Relaxed structures: CoIr on amorphous ZrO2

The learned potential PET-MAD made the oxide and the electrode by melting and quenching. DFT then relaxed the atoms toward forces of 0.1 eV/Å.

A periodic stack of oxide and electrode (Co48Ir48O84Zr42), relaxed in r2SCAN:
222
Lattice="10.5 0 0 0 10.5 0 0 0 25.8316" pbc="T T T"
Zr 3.355 2.471 0.039
O 6.553 5.254 0.006
Zr 0.974 5.913 0.253
Zr 9.32 9.247 0.688
Zr 9.971 2.253 0.805
O 8.005 7.512 0.813
Zr 6.706 0.961 1.005
O 0.378 4.142 1.036
O 3.301 0.224 1.153
O 0.206 0.29 1.19
O 5.162 2.589 1.167
O 0.173 7.659 1.191
O 4.888 7.958 1.288
O 7.914 2.718 1.398
Zr 6.647 4.318 1.824
O 4.72 5.429 1.825
O 7.617 9.758 1.785
O 2.557 2.659 1.953
O 2.008 5.91 2.109
Zr 6.893 7.863 2.416
O 2.492 8.565 2.483
Zr 1.791 10.483 2.482
O 7.45 5.853 2.806
O 10.365 2.389 2.911
Zr 3.776 6.964 2.858
O 5.821 0.861 2.953
Zr 1.213 4.018 3.037
Zr 4.245 2.366 3.203
Zr 0.785 7.434 3.23
O 10.32 5.626 3.432
O 0.266 9.422 3.51
O 5.787 3.716 3.62
O 5.394 7.583 3.911
O 8.319 7.997 3.883
O 2.829 0.888 3.983
O 8.476 0.612 4.089
O 3.035 3.93 4.103
O 2.399 6.865 4.464
O 8.309 4.035 4.644
Zr 8.698 6.02 4.607
Zr 6.541 0.609 4.876
Zr 9.461 2.314 4.876
O 0.645 3.567 5.046
Zr 9.434 9.506 5.132
O 4.942 1.949 5.253
O 10.432 7.494 5.37
O 5.014 9.822 5.431
Zr 6.247 3.87 5.609
O 6.754 6.012 5.638
Zr 3.388 0.43 5.912
O 7.457 9.474 5.91
O 10.151 0.694 6.022
O 7.473 2.124 5.968
Zr 5.869 7.939 5.959
O 1.971 9.492 6.033
Zr 2.429 3.943 6.076
O 4.45 4.392 6.44
Zr 1.959 7.44 6.408
O 4 7.44 6.487
O 2.509 2.082 6.705
O 1.805 5.506 7.148
Co 7.71 6.444 7.24
Co 9.823 7.265 7.212
Co 7.889 2.891 7.625
Co 7.99 9.027 7.706
Co 10.093 0.007 7.823
Co 2.019 9.768 7.947
Ir 9.395 4.851 8.052
Co 4.673 4.128 8.229
Co 1.793 1.611 8.348
Ir 4.122 8.454 8.256
Ir 9.997 2.425 8.559
Co 8.049 0.826 8.838
Ir 6.907 4.805 8.856
Co 1.082 5.558 8.944
Ir 6.565 7.538 9.103
Ir 0.578 8.138 9.07
Ir 6.132 2.274 9.153
Co 4.704 6.125 9.34
Co 8.897 6.917 9.259
Ir 5.957 10.06 9.258
Co 3.477 10.47 9.62
Ir 3.616 2.527 9.702
Co 2.641 7.138 9.711
Ir 9.045 9.383 9.894
Ir 0.836 0.147 10.014
Ir 1.124 3.013 10.432
Co 5.3 4.162 10.552
Ir 2.941 4.896 10.6
Co 9.374 1.545 10.694
Ir 9.845 5.012 10.66
Ir 4.486 8.312 10.743
Co 7.733 3.433 10.836
Co 7.368 5.904 11.005
Ir 6.97 0.918 11.172
Co 0.909 6.911 11.179
Co 2.183 9.07 11.181
Ir 6.934 8.731 11.452
Ir 2.656 1.114 11.7
Co 4.996 2.22 11.774
Ir 9.131 7.468 11.78
Ir 5.054 6.089 11.99
Co 4.831 10.388 11.978
Co 8.863 10.119 12.233
Co 10.11 3.321 12.346
Co 0.325 1.03 12.418
Co 1.387 4.939 12.484
Ir 2.814 7.177 12.699
Ir 6.401 3.992 12.839
Co 0.438 9.132 12.777
Co 8.826 5.248 12.945
Ir 8.372 1.927 13.037
Ir 3.759 4.056 13.124
Co 7.099 6.887 13.217
Co 5.013 8.333 13.307
Co 1.7 2.657 13.455
Ir 2.853 9.681 13.551
Ir 0.299 6.847 13.676
Ir 6.78 10.163 13.679
Ir 4.04 1.47 13.904
Co 8.817 8.5 13.99
Ir 9.776 0.268 14.446
Ir 0.078 4.272 14.491
Co 6.452 1.911 14.572
Ir 5.035 6.163 14.616
Ir 7.997 3.821 14.767
Ir 2.399 5.528 14.886
Co 3.331 7.848 15.112
Co 5.301 3.802 15.184
Co 8.535 6.345 15.163
Ir 0.955 8.844 15.316
Co 4.775 9.876 15.29
Ir 6.63 8.115 15.384
Co 2.976 3.121 15.466
Co 0.606 2.168 15.648
Ir 2.363 0.599 15.761
Co 8.86 1.901 16.174
Ir 7.117 0.097 16.255
Ir 0.236 6.503 16.271
Ir 4.737 1.551 16.452
Ir 6.653 5.514 16.527
Ir 8.977 8.583 16.465
Ir 9.285 4.399 16.841
Ir 10.314 0.136 16.947
Ir 6.825 2.894 16.906
Ir 1.428 4.306 16.989
Ir 4.069 4.931 17
Co 4.894 7.351 16.978
Co 2.52 6.758 17.071
Ir 3.094 9.108 17.254
Co 2.781 2.303 17.724
Co 8.615 6.546 17.684
Co 5.166 9.996 17.703
Co 0.825 8.342 17.786
Co 6.987 8.404 17.775
Ir 0.041 2.422 18.054
Co 1.654 0.339 18.293
O 6.651 3.203 18.872
O 4.498 5.159 19.106
O 5.395 0.242 19.393
O 8.361 5.592 19.387
Zr 6.411 6.256 19.422
O 3.361 2.067 19.529
O 0.944 7.317 19.522
Zr 10.44 5.528 19.626
O 6.921 8.264 19.629
O 8.126 1.278 19.991
Zr 4.958 3.262 19.952
O 10.315 3.29 19.99
O 1.862 4.886 20.022
Zr 3.086 6.586 20.073
O 1.466 0.565 20.216
Zr 8.222 3.183 20.203
Zr 0.596 9.207 20.265
Zr 3.635 10.469 20.433
Zr 7.071 10.173 20.463
O 2.773 8.695 20.641
Zr 1.791 2.878 20.681
O 9.127 9.332 20.683
O 5.003 6.965 20.822
O 6.475 4.545 20.98
O 3.589 3.843 21.429
O 5.703 2.171 21.627
O 10.011 5.539 21.573
O 5.315 9.816 21.794
O 2.819 6.457 22.134
O 3.095 0.987 22.159
O 8.535 3.078 22.255
O 0.519 8.487 22.284
O 7.599 0.085 22.585
O 1.27 3.269 22.65
Zr 5.369 7.769 22.651
Zr 9.065 9.119 22.719
O 7.433 7.801 22.763
Zr 6.188 3.963 22.953
O 10.178 0.436 23.191
Zr 2.921 4.562 23.217
Zr 5.133 0.996 23.277
Zr 9.821 4.64 23.342
O 7.749 5.151 23.481
O 4.882 5.535 23.469
Zr 1.991 7.765 23.494
O 3.815 8.731 23.529
Zr 1.636 0.801 23.729
Zr 8.538 1.613 23.703
O 4.284 3.002 23.858
O 1.253 5.747 23.961
O 6.63 2.225 24.139
O 3.585 0.764 24.61
O 1.706 9.516 24.64
O 9.581 3.033 24.701
O 5.75 7.545 24.724
O 9.15 8.544 24.662
Zr 7.767 6.79 24.763
O 9.61 5.862 25.038
O 1.426 2.011 25.296
O 3.071 4.561 25.439
O 2.837 7.251 25.449
O 5.714 10.412 25.386
O 8.568 0.719 25.675
Zr 4.64 6.065 25.7
Zr 3.894 9.318 25.653

A periodic stack of oxide and electrode (Co48Ir48O84Zr42), relaxed in r2SCAN:
222
Lattice="10.5 0 0 0 10.5 0 0 0 25.8358" pbc="T T T"
O 3.353 8.802 0.013
O 6.043 10.077 0.079
Zr 1.972 3.089 0.29
Zr 6.797 5.979 0.379
O 3.093 1.359 0.49
Zr 9.327 3.499 0.593
Zr 7.316 1.071 0.702
O 0.6 4.764 0.827
O 2.783 6.584 1.26
O 0.021 7.333 1.436
Zr 1.964 8.618 1.496
Zr 9.011 8.849 1.452
O 0.217 2.306 1.552
O 8.596 5.252 1.57
O 7.805 2.857 1.779
O 5.833 5.134 2.047
O 0.297 9.82 1.97
O 3.142 3.425 2.104
O 5.753 1.355 2.192
O 8.312 0.236 2.313
O 3.536 9.864 2.332
Zr 3.743 1.437 2.524
O 7.718 7.832 2.531
Zr 3.739 5.339 2.608
Zr 10.454 5.75 2.759
Zr 10.368 1.015 3.117
Zr 7.384 4.315 3.234
O 1.833 0.988 3.456
O 2.141 8.136 3.464
O 1.755 5.39 3.61
O 4.618 7.014 3.614
O 5.918 9.644 3.689
Zr 6.938 0.936 4.034
O 9.264 4.687 4.054
Zr 4.057 8.951 4.091
O 8.806 1.997 4.193
O 6.389 2.991 4.344
O 10.067 7.143 4.251
Zr 7.159 8.197 4.41
O 4.07 4.447 4.544
O 4.046 1.29 4.564
O 7.091 6.006 4.682
O 8.207 9.868 4.837
O 0.908 2.913 4.911
O 0.085 0.459 5.309
Zr 1.431 7.559 5.254
Zr 2.112 1.014 5.54
Zr 2.151 4.417 5.483
Zr 5.039 6.117 5.572
O 2.778 9.453 5.683
Zr 9.062 5.985 5.824
O 3.046 6.447 5.832
O 5.444 8.148 5.753
O 6.16 0.954 6.005
Zr 9.691 2.516 5.971
Zr 5.08 2.668 5.971
O 0.633 5.734 6.145
O 8.186 7.796 6.333
O 2.993 2.756 6.42
O 0.27 8.5 6.518
O 5.683 4.543 6.629
Zr 9.203 9.76 6.649
O 8.773 4.167 6.66
O 8.655 1.203 7.053
Co 3.22 9.738 7.606
Co 5.44 0.368 7.731
Co 5.395 8.335 7.661
Co 1.342 5.659 7.954
Co 7.672 7.404 8.13
Co 1.018 8.027 8.145
Ir 1.567 3.052 8.167
Co 5.57 5.501 8.229
Ir 1.039 0.538 8.427
Co 9.416 4.347 8.419
Co 7.475 1.4 8.472
Ir 3.392 7.193 8.608
Ir 5.439 2.852 8.795
Ir 3.392 4.627 9.074
Ir 7.217 9.6 9.117
Ir 9.824 6.595 9.154
Ir 3.446 1.357 9.259
Co 7.641 5.511 9.505
Ir 9.848 9.323 9.509
Ir 10.098 2.439 9.682
Ir 4.665 9.546 9.707
Co 7.704 3.197 9.869
Ir 5.826 7.215 9.919
Ir 2.128 9.274 9.873
Co 1.001 4.637 9.998
Co 1.493 6.918 10.26
Co 8.529 0.77 10.51
Co 8.096 7.664 10.536
Ir 6.103 1.086 10.607
Ir 5.569 4.708 10.618
Co 9.317 4.537 10.824
Co 2.008 2.692 10.859
Co 3.63 7.425 11.038
Ir 0.412 0.568 11.264
Ir 3.081 5.053 11.573
Ir 2.999 0.408 11.722
Ir 4.336 2.59 11.848
Ir 9.972 6.751 11.773
Ir 6.466 9.179 11.755
Co 0.989 8.697 11.864
Co 6.862 3.174 12.039
Co 7.529 5.504 11.997
Co 9.435 2.498 12.091
Ir 9.067 9.442 12.146
Co 5.589 6.888 12.44
Ir 0.682 4.462 12.522
Co 1.831 6.809 12.836
Ir 7.527 0.949 12.898
Co 5.149 4.56 13.004
Ir 3.589 8.719 13.038
Co 5.09 0.271 13.1
Co 7.888 7.544 13.12
Ir 1.3 2.067 13.157
Co 9.855 0.834 13.822
Co 2.977 3.896 13.787
Co 1.565 10.071 13.759
Ir 9.207 5.539 13.905
Co 3.407 1.552 14.033
Co 5.611 2.498 13.995
Ir 10.335 8.048 13.976
Ir 3.845 6.235 14.113
Ir 8.036 3.246 14.155
Ir 5.958 8.669 14.219
Co 6.771 5.492 14.308
Co 8.297 9.655 14.591
Co 10.434 3.338 14.732
Ir 1.246 5.538 14.973
Co 6.37 0.522 15.109
Ir 2.191 8.04 15.192
Ir 3.936 10.014 15.374
Co 4.865 4.384 15.527
Ir 8.015 7.328 15.597
Ir 1.566 1.153 15.734
Co 10.448 9.835 15.657
Ir 8.805 1.365 16.064
Co 6.707 2.763 16.083
Ir 5.473 6.918 16.053
Ir 2.425 3.591 16.232
Ir 4.449 1.935 16.269
Ir 9.418 5.031 16.434
Ir 10.469 7.434 16.567
Co 6.072 9.21 16.598
Ir 3.22 6.028 16.72
Ir 6.959 5.051 16.751
Ir 8.485 9.495 17.078
Ir 0.134 2.866 17.218
Co 6.716 0.855 17.336
Ir 1.874 9.557 17.319
Co 4.003 8.274 17.406
Co 1.04 5.269 17.54
Co 4.4 0.067 17.728
Co 8.256 3.169 17.788
Co 5.371 3.606 17.838
Co 10.467 0.517 17.86
Ir 2.433 1.724 18.146
Co 3.131 4.167 18.42
O 8.121 8.649 18.901
O 4.433 9.207 18.988
O 0.77 6.074 19.18
Zr 10.084 8.113 19.22
O 1.712 8.545 19.305
Zr 2.732 6.644 19.549
Zr 6.431 9.491 19.521
O 5.661 3.331 19.609
O 8.5 3.585 19.598
O 10.119 10.367 19.561
O 9.01 6.446 20.053
Zr 10.056 4.707 20.167
Zr 2.897 10.004 20.251
O 3.118 4.676 20.361
O 2.227 1.495 20.472
O 7.287 0.505 20.578
Zr 3.97 2.693 20.578
O 3.87 7.752 20.816
Zr 7.009 3.929 21.047
O 4.62 0.562 21.084
O 6.622 8.283 21.108
Zr 9.145 0.016 21.309
O 9.62 8.559 21.392
O 6.362 5.756 21.49
O 1.496 6.611 21.509
O 0.572 3.78 21.792
Zr 8.269 6.921 21.94
O 1.567 9.816 21.858
O 8.784 4.807 21.971
O 5.455 2.988 22.074
Zr 5.113 7.366 22.337
O 7.776 2.43 22.376
Zr 2.209 4.921 22.433
Zr 6.162 0.865 22.475
O 10.148 1.305 22.47
Zr 1.649 1.498 22.621
O 3.074 3.029 22.573
Zr 1.183 8.079 22.916
O 7.834 10.214 23.047
O 4.171 5.548 23.176
Zr 9.406 3.156 23.302
O 9.795 7.139 23.401
O 3.211 7.896 23.364
O 5.36 9.566 23.444
O 6.948 7.294 23.472
O 2.729 0.486 23.82
Zr 4.934 3.68 24.048
O 1.546 5.769 24.133
O 5.413 1.677 24.332
O 0.871 2.715 24.401
Zr 7.174 9.012 24.533
O 9.316 4.689 24.698
O 6.466 4.461 24.996
O 8.513 2.192 25.129
Zr 3.298 6.764 25.062
O 1.108 8.053 25.066
Zr 4.131 10.455 25.077
O 3.46 4.221 25.328
Zr 10.301 6.431 25.279
O 5.272 6.982 25.53
O 8.296 7.44 25.741
O 8.55 10.025 25.715

A periodic stack of oxide and electrode (Co48Ir48O84Zr42), relaxed in r2SCAN:
222
Lattice="10.5 0 0 0 10.5 0 0 0 25.75" pbc="T T T"
Zr 7.25 9.661 0.087
O 2.649 2.397 0.212
Zr 7.264 2.297 0.278
Zr 3.601 4.357 0.255
O 9.108 3.495 0.354
O 5.44 5.521 0.371
O 1.393 8.424 0.534
O 0.554 1.01 0.808
O 9.41 9.104 0.884
O 8.341 0.762 1.028
O 2.555 5.939 1.085
O 5.835 0.539 1.184
O 3.116 10.498 1.404
O 7.845 5.899 1.564
O 0.887 3.573 1.788
O 10.441 6.078 1.807
Zr 5.713 6.973 1.795
O 7.011 8.573 1.914
O 7.035 3.311 1.987
O 4.273 8.32 1.969
Zr 2.114 1.913 2.23
Zr 9.019 7.535 2.187
O 3.572 3.898 2.367
Zr 9.12 4.111 2.431
Zr 2.174 8.807 2.378
Zr 9.723 0.248 2.456
Zr 1.814 5.178 2.944
Zr 5 10.162 2.925
O 1.279 0.246 3.12
Zr 5.393 2.918 3.148
O 3.923 1.495 3.15
O 9.611 2.175 3.24
O 0.006 8.72 3.219
O 5.686 6.377 3.64
O 2.125 7.122 3.564
O 6.25 1.164 3.857
O 3.349 9.581 4.025
O 0.018 4.644 4.071
O 8.493 7.245 4.124
O 8.66 10.225 4.115
O 8.016 4.29 4.187
O 1.752 2.468 4.405
O 5.957 9.231 4.492
O 5.208 3.629 4.913
O 2.649 5.118 4.972
Zr 2.267 0.412 5.092
Zr 10.237 2.587 5.213
Zr 6.286 7.38 5.234
Zr 9.193 5.708 5.342
Zr 9.99 8.999 5.279
Zr 7.135 0.149 5.4
O 0.146 0.607 5.574
Zr 2.494 7.095 5.68
O 0.206 7.015 5.79
O 1.619 9.049 5.838
O 3.66 1.531 6.015
O 7.763 1.987 6
Zr 3.161 3.517 6.12
O 4.469 7.419 6.101
O 8.064 8.792 6.115
Zr 6.836 3.865 6.18
O 7.247 5.868 6.186
O 9.119 3.972 6.418
O 1.149 3.312 6.746
O 4.859 4.146 7.183
Co 2.266 9.198 7.636
Ir 4.191 0.4 7.677
Co 10.403 6.791 7.708
Co 4.52 8.35 7.813
Co 7.454 1.799 7.887
Co 8.41 8.468 7.904
Co 9.293 4.205 8.23
Co 1.194 4.586 8.207
Co 6.493 10.169 8.276
Ir 0.391 2.155 8.41
Co 5.048 2.641 8.42
Ir 2.38 6.762 8.458
Ir 9.005 0.074 8.922
Co 0.314 8.969 8.875
Ir 4.42 4.987 8.98
Co 2.722 3.011 9.136
Ir 2.129 0.494 9.221
Ir 6.98 3.959 9.243
Ir 8.357 6.188 9.161
Ir 6.481 7.858 9.276
Co 8.741 2.356 9.719
Ir 4.722 9.784 9.928
Co 4.237 7.267 10.002
Co 2.403 8.706 9.993
Ir 6.393 1.514 10.106
Ir 0.251 6.639 10.084
Co 8.925 8.379 10.161
Ir 0.104 3.825 10.329
Co 4.006 1.658 10.445
Co 6.115 5.818 10.532
Ir 2.475 5.039 10.633
Co 7.172 9.785 10.589
Ir 0.075 1.113 10.795
Co 4.615 3.946 11.364
Ir 0.377 9.005 11.393
Co 2.069 2.684 11.512
Ir 8.326 3.876 11.668
Ir 8.472 6.509 11.769
Ir 2.337 0.261 11.885
Co 2.003 7.131 11.888
Co 8.267 1.216 11.978
Co 3.816 8.757 11.955
Co 4.242 6.219 12.085
Ir 6.171 7.862 12.19
Ir 5.784 0.172 12.365
Co 6.285 2.624 12.373
Ir 0.437 5.24 12.387
Ir 8.498 9.181 12.552
Co 4.089 1.958 12.729
Co 10.274 2.715 12.702
Ir 6.438 5.205 12.875
Co 0.041 0.266 13.208
Ir 2.852 4.433 13.231
Co 10.228 7.362 13.29
Ir 1.717 8.812 13.623
Co 8.881 5.161 13.852
Ir 1.942 1.969 13.955
Ir 7.968 2.891 14.123
Co 4.952 3.709 14.108
Ir 4.231 7.698 14.053
Ir 3.766 10.332 14.115
Co 8.149 0.434 14.286
Co 6.22 9.288 14.341
Co 1.91 6.454 14.378
Ir 7.851 7.335 14.367
Ir 0.588 4.186 14.64
Ir 5.809 1.432 14.746
Ir 9.772 9.125 14.865
Ir 10.098 1.823 15.113
Co 1.352 0.026 15.415
Ir 6.802 4.884 15.443
Ir 4.05 5.635 15.504
Co 2.743 3.628 15.712
Ir 10.137 6.38 15.753
Co 5.926 7.326 15.836
Co 2.876 8.595 15.82
Co 9.023 4.105 16.136
Ir 3.558 1.428 16.174
Co 5.124 3.365 16.415
Ir 7.587 9.588 16.369
Ir 7.832 1.694 16.509
Ir 4.95 9.704 16.549
Ir 0.759 8.474 16.778
Co 1.335 2.02 16.91
Co 2.073 6.455 16.874
Co 7.848 6.5 16.88
Ir 0.799 4.399 17.15
Ir 9.987 0.194 17.2
Co 4.14 7.551 17.345
Co 5.642 1.389 17.532
Co 2.372 10.269 17.478
Ir 5.541 5.597 17.6
Co 7.18 3.669 17.8
Ir 9.755 2.615 18.045
Co 6.405 8.21 18.02
Ir 8.974 8.309 17.982
O 1.538 6.084 18.702
O 4.385 4.742 19.203
O 5.029 1.336 19.28
O 2.371 9.975 19.298
Zr 4.445 9.833 19.493
O 7.05 3.789 19.642
O 6.457 9.355 19.561
Zr 3.318 6.39 19.782
O 10.089 8.505 19.753
Zr 0.502 10.44 19.856
O 9.395 5.011 20.034
Zr 5.17 3.145 20.171
Zr 0.194 6.569 20.193
O 4.445 7.921 20.428
Zr 10.434 3.266 20.536
Zr 8.044 8.632 20.501
O 6.809 6.67 20.605
O 1.192 1.709 20.735
O 1.82 7.386 21.068
O 1.199 4.775 21.182
Zr 7.752 5.02 21.225
O 8.973 10.425 21.227
O 4.003 10.451 21.482
O 3.727 2.887 21.73
O 3.873 5.722 21.693
O 9.183 7.068 21.696
O 1.267 9.94 21.756
O 8.947 2.977 21.883
O 6.042 4.109 21.875
O 6.426 1.404 22.053
Zr 5.413 6.942 22.116
Zr 2.425 1.147 22.356
O 6.889 8.737 22.381
Zr 8.427 1.152 22.719
Zr 2.167 8.407 22.822
Zr 2.432 4.594 22.86
Zr 5.438 10.141 22.926
O 4.226 8.308 23.04
O 7.17 6.088 23.202
O 1.546 2.734 23.339
Zr 5.445 2.901 23.405
Zr 8.696 7.694 23.59
O 4.193 1.24 23.668
O 2.137 6.525 23.724
O 4.111 4.348 24.015
O 0.289 8.188 23.952
O 2.075 10.279 24.119
O 9.987 1.364 24.175
O 8.722 9.677 24.164
O 6.972 0.973 24.383
O 7.124 3.669 24.402
O 9.453 6.136 24.805
O 5.31 9.643 24.921
O 1.532 4.561 24.976
Zr 0.178 9.997 25.046
O 7.309 7.637 25.216
Zr 0.541 2.771 25.333
Zr 7.494 5.474 25.268
Zr 0.949 6.561 25.452
Zr 4.177 0.752 25.671
O 5.146 2.66 25.73

A periodic stack of oxide and electrode (Co48Ir48O84Zr42), relaxed in r2SCAN:
222
Lattice="10.5 0 0 0 10.5 0 0 0 25.3928" pbc="T T T"
Zr 7.593 5.101 0.031
Zr 6.434 1.725 0.105
O 8.349 2.896 0.095
O 5.829 3.714 0.181
O 2.302 5.611 0.372
Zr 3.701 9.884 0.383
Zr 4.257 5.031 0.497
O 7.614 10.196 0.828
O 10.121 1.171 0.946
O 8.227 7.084 0.988
O 2.39 0.79 1.242
O 0.234 3.634 1.234
O 5.348 8.759 1.415
O 10.17 8.974 1.403
O 4.907 0.914 1.582
O 3.271 3.633 1.625
O 0.191 6.429 1.831
O 2.727 8.855 1.949
O 7.801 4.51 1.981
O 5.132 6.042 1.994
O 7.171 1.827 2.111
Zr 9 2.753 2.167
Zr 1.553 4.89 2.166
Zr 0.871 10.483 2.376
Zr 6.532 10.415 2.713
Zr 3.539 1.994 2.827
Zr 9.394 7.622 2.926
Zr 4.047 7.755 2.99
Zr 6.38 4.989 3.34
O 2.792 6.125 3.337
O 9.896 1.26 3.425
O 7.955 9.068 3.509
O 9.976 3.904 3.703
O 1.94 1.102 3.761
O 4.965 3.545 3.789
O 7.833 6.441 3.793
O 2.268 3.654 4.035
O 5.401 9.045 3.996
O 0.104 9.187 4.048
O 4.58 1.077 4.427
O 7.285 0.899 4.473
O 5.203 6.264 4.594
O 10.26 6.66 4.615
Zr 0.638 2.523 4.705
O 7.414 3.839 4.784
O 2.895 8.616 4.762
Zr 3.59 4.967 5.051
Zr 8.96 10.455 5.052
Zr 6.871 7.794 5.162
Zr 6.004 2.373 5.41
Zr 9.059 5.114 5.355
Zr 1.106 7.977 5.55
Zr 4.216 9.884 5.76
O 10.387 1.103 5.898
O 2.174 6.246 5.971
O 8.43 8.771 6.067
O 10.472 3.868 6.204
O 7.661 6.217 6.285
O 4.654 3.703 6.398
O 5.364 8.327 6.407
O 5.852 0.566 6.602
Co 1.298 4.932 7.069
Co 5.084 6.99 7.632
Co 2.553 6.933 7.71
Ir 7.574 0.695 7.774
Co 3.833 4.872 7.796
Ir 2.553 0.51 7.866
Ir 10.226 0.67 7.855
Co 9.074 8.845 7.89
Co 7.836 6.704 8.044
Co 1.097 9.029 8.059
Co 4.961 2.922 8.19
Co 5.024 0.446 8.264
Ir 2.356 3.017 8.294
Ir 7.616 3.217 8.305
Ir 0.033 6.724 8.316
Ir 10.263 3.377 8.414
Ir 3.693 8.739 8.94
Ir 6.092 5.091 9.012
Co 1.867 5.337 9.329
Co 8.816 5.113 9.461
Co 3.992 6.341 9.614
Ir 6.175 7.696 9.623
Co 7.622 9.721 9.648
Co 8.822 1.548 9.756
Co 0.82 1.623 9.812
Ir 6.228 1.838 9.97
Ir 10.124 9.807 10.012
Ir 3.651 1.558 10.102
Ir 8.812 7.591 10.116
Co 1.604 7.704 10.111
Co 2.057 10.105 10.068
Ir 5.369 10.004 10.589
Co 4.686 3.823 10.687
Co 10.055 3.397 10.858
Ir 2.029 3.517 10.875
Co 7.614 3.524 10.925
Ir 0.146 5.917 11.102
Ir 7.228 5.889 11.311
Co 7.471 0.523 11.653
Ir 2.81 5.828 11.672
Co 5.046 7.002 11.66
Ir 3.317 8.765 11.654
Co 10.028 1.123 11.812
Co 7.079 8.543 11.79
Co 1.943 1.248 11.908
Co 0.927 9.581 12.027
Co 9.066 9.519 12.294
Ir 5.912 2.524 12.541
Ir 4.17 0.559 12.668
Ir 8.975 4.623 12.729
Co 1.382 7.496 12.703
Co 3.386 3.001 12.784
Co 9.054 7.142 12.78
Co 8.379 2.34 12.921
Co 4.857 4.929 12.879
Ir 0.736 3.041 13.168
Co 5.299 8.989 13.206
Co 0.424 5.579 13.589
Ir 6.602 6.77 13.638
Co 6.538 0.358 13.709
Co 0.718 0.539 13.749
Ir 3.818 7.155 13.786
Co 6.894 4.309 13.94
Co 2.603 9.495 14.011
Ir 10.304 8.751 14.215
Co 7.828 8.762 14.287
Ir 2.622 4.796 14.402
Ir 8.938 0.476 14.461
Ir 2.694 1.493 14.66
Ir 4.752 3.146 14.936
Co 7.093 2.149 15.042
Ir 9.304 3.249 15.122
Ir 8.647 5.962 15.098
Ir 1.596 7.23 15.135
Co 4.575 10.468 15.181
Ir 5.074 5.609 15.399
Co 5.674 8.247 15.426
Ir 0.512 1.333 16.058
Ir 0.559 5.107 16.135
Co 1.222 9.473 16.129
Ir 7.028 10.302 16.102
Ir 7.134 4.272 16.433
Co 10.058 7.49 16.415
Ir 3.396 8.492 16.366
Ir 2.448 3.289 16.57
Co 2.985 5.855 16.702
Ir 7.682 7.887 16.788
Ir 5.477 1.752 16.953
Ir 9.454 9.908 17.029
Ir 3.039 0.701 17.059
Ir 8.182 1.939 17.217
Co 10.306 3.199 17.381
Co 4.726 4.185 17.366
Ir 5.236 7.03 17.46
Co 5.117 9.768 17.466
Ir 8.963 5.598 17.652
O 0.103 9.397 18.829
O 0.212 2.378 18.998
O 2.72 0.586 19.16
Zr 6.845 3.439 19.198
Zr 7.36 10.247 19.183
O 4.791 4.029 19.304
O 7.546 5.341 19.267
O 5.387 9.938 19.307
O 7.886 1.666 19.439
O 10.15 6.045 19.408
O 4.899 7.297 19.518
O 2.255 4.335 19.594
O 2.348 7.349 19.608
Zr 3.561 9.127 19.846
Zr 0.622 0.617 19.877
Zr 3.353 2.515 19.952
Zr 0.256 4.159 19.976
Zr 0.406 7.812 19.972
Zr 6.871 6.899 20.146
O 8.092 8.562 20.118
Zr 3.675 5.706 20.237
O 8.869 3.725 20.801
O 9.5 0.344 21.022
O 1.857 9.55 21.038
O 1.596 2.091 21.135
O 6.399 2.962 21.164
O 6.937 0.017 21.407
O 4.103 1.289 21.477
O 5.492 5.9 21.476
O 3.555 3.932 21.712
Zr 8.172 1.806 21.83
O 4.368 8.89 21.769
O 0.532 5.011 21.884
O 8.082 6.748 21.851
O 10.404 8.257 21.879
O 3.021 6.725 22.051
Zr 8.497 9 22.198
Zr 8.96 5.017 22.462
Zr 5.29 0.082 22.688
Zr 5.402 3.585 22.833
Zr 2.47 1.751 23.022
Zr 2.075 8.59 22.962
O 9.346 2.966 23.063
Zr 4.981 7.111 23.115
O 6.508 8.585 23.239
Zr 2.13 5.232 23.258
O 8.634 0.203 23.399
O 6.633 1.837 23.378
O 7.157 4.6 23.404
O 3.069 10.386 23.661
O 4.198 5.192 23.825
O 1.119 6.835 23.771
O 0.657 1.078 23.937
O 4.222 2.285 23.929
O 1.674 3.426 23.997
O 8.907 8.359 24.314
O 3.683 8.078 24.368
O 9.462 5.399 24.522
O 0.957 9.048 24.657
O 5.5 10.394 24.728
Zr 10.384 2.761 24.765
O 6.073 6.545 24.91
Zr 9.822 10.225 24.934
Zr 10.386 7.229 25.333
Zr 6.917 8.453 25.347
